Relaxed crystal structures

KCuCoS2 (I-4m2), relaxed in r2SCAN:
{"group": "I-4m2", "cell": {"a": 3.873, "c": 13.032}, "sites": [["K", "2a", 0, 0, 0], ["Co", "2c", 0, 0.5, 0.25], ["Cu", "2d", 0, 0.5, 0.75], ["S", "4e", 0, 0, 0.3508]]}

Be2CoS3 (I-4m2), relaxed in r2SCAN:
{"group": "I-4m2", "cell": {"a": 3.504, "c": 15.24}, "sites": [["Co", "2a", 0, 0, 0], ["Be", "4e", 0, 0, 0.3288], ["S", "4f", 0, 0.5, 0.0928], ["S", "2d", 0, 0.5, 0.75]]}

Be2CoS3 (I-4m2), relaxed in r2SCANh:
{"group": "I-4m2", "cell": {"a": 3.514, "c": 15.302}, "sites": [["Co", "2a", 0, 0, 0], ["Be", "4e", 0, 0, 0.3281], ["S", "4f", 0, 0.5, 0.0942], ["S", "2d", 0, 0.5, 0.75]]}

Be3Co2S5 (I-4m2), relaxed in r2SCAN:
{"group": "I-4m2", "cell": {"a": 3.516, "c": 25.504}, "sites": [["Be", "2a", 0, 0, 0], ["Be", "4e", 0, 0, 0.4061], ["Co", "4e", 0, 0, 0.1958], ["S", "4f", 0, 0.5, 0.0469], ["S", "4f", 0, 0.5, 0.8595], ["S", "2c", 0, 0.5, 0.25]]}

KFeS2 (I-4m2), relaxed in r2SCAN:
{"group": "I-4m2", "cell": {"a": 3.711, "c": 13.063}, "sites": [["K", "2a", 0, 0, 0], ["Fe", "2c", 0, 0.5, 0.25], ["S", "4e", 0, 0, 0.3483]]}

Be4Co3S7 (I-4m2), relaxed in r2SCAN:
{"group": "I-4m2", "cell": {"a": 3.521, "c": 35.718}, "sites": [["Co", "2a", 0, 0, 0], ["Co", "4e", 0, 0, 0.423], ["Be", "4e", 0, 0, 0.1496], ["Be", "4e", 0, 0, 0.2834], ["S", "4f", 0, 0.5, 0.0385], ["S", "4f", 0, 0.5, 0.8837], ["S", "4f", 0, 0.5, 0.1831], ["S", "2d", 0, 0.5, 0.75]]}

Be4Co3S7 (C2), relaxed in r2SCAN:
{"group": "C2", "cell": {"a": 11.206, "b": 5.067, "c": 7.961, "beta": 98.73}, "sites": [["Co", "2a", 0, 0, 0], ["Co", "4c", 0.1438, -0.0073, 0.428], ["Be", "4c", 0.2156, 0.495, 0.1363], ["Be", "4c", 0.4277, -0.0054, 0.2829], ["S", "4c", 0.0728, 0.2729, 0.2146], ["S", "4c", 0.29, 0.7408, 0.3402], ["S", "2b", 0, 0.7186, 0.5], ["S", "4c", 0.8509, 0.7343, 0.0762]]}

Be4Co3S7 (R3m), relaxed in r2SCAN:
{"group": "R3m", "cell": {"a": 3.537, "c": 61.466}, "sites": [["Co", "3a", 0, 0, 0], ["Co", "3a", 0, 0, 0.7173], ["Co", "3a", 0, 0, 0.4343], ["Be", "3a", 0, 0, 0.1492], ["Be", "3a", 0, 0, 0.8612], ["Be", "3a", 0, 0, 0.5731], ["Be", "3a", 0, 0, 0.285], ["S", "3a", 0, 0, 0.0367], ["S", "3a", 0, 0, 0.7539], ["S", "3a", 0, 0, 0.4717], ["S", "3a", 0, 0, 0.1836], ["S", "3a", 0, 0, 0.8956], ["S", "3a", 0, 0, 0.6076], ["S", "3a", 0, 0, 0.3193]]}
